Relaxed surfaces of Ca2Nb2O6F (Fd-3m)

Miller indices refer to the conventional cell with roughly a = 10.4 Å. A slab's termination, or an adsorbate's site, needn't be the most stable one. Unless it was free, the lattice is the bulk crystal's, which may come from another functional.

A (111) slab (8 Ca, 4 F, 8 Nb and 24 O atoms, net moment 1.1 μB), relaxed in PBEsol with the first 18 atoms held:
44
Lattice="7.2903 0 0 -3.6452 6.3136 0 0 0 25.437" pbc="T T F"
O 1.823 0.698 10.988
O -0.307 4.386 10.988
O 3.952 4.386 10.988
Nb 0 0 11.481
Nb 3.645 0 11.481
Nb -1.823 3.157 11.481
Ca 1.823 3.157 11.481
O -0.307 1.927 11.974
O 3.952 1.927 11.974
O 1.823 5.616 11.974
O -1.823 3.511 13.463
O -3.338 6.136 13.463
O -0.307 6.136 13.463
F 1.823 3.157 13.713
Ca 0 2.105 14.457
Ca 3.645 2.105 14.457
Nb -1.823 5.261 14.457
Ca 1.823 5.261 14.457
O -0.269 1.949 7.629
O 3.914 1.949 7.629
O 1.823 5.571 7.629
F -1.823 5.261 7.906
Nb 5.468 1.052 8.22
Ca 1.823 1.067 8.51
Ca 0.013 4.202 8.51
Ca 3.632 4.202 8.51
F 1.823 3.157 9.301
O 4.102 0.264 9.687
O 6.834 0.264 9.687
O 5.468 2.63 9.687
O 1.823 0.874 15.337
O -0.155 4.298 15.337
O 3.8 4.298 15.337
F 5.468 1.052 15.417
O 0.393 2.331 17.238
O 3.252 2.331 17.238
O 1.823 4.808 17.238
Nb 1.823 0.872 17.251
Nb -0.156 4.299 17.251
Nb 3.802 4.299 17.251
Ca 5.468 1.052 17.719
O -1.823 3.547 18.055
O -3.307 6.118 18.055
O -0.338 6.118 18.055
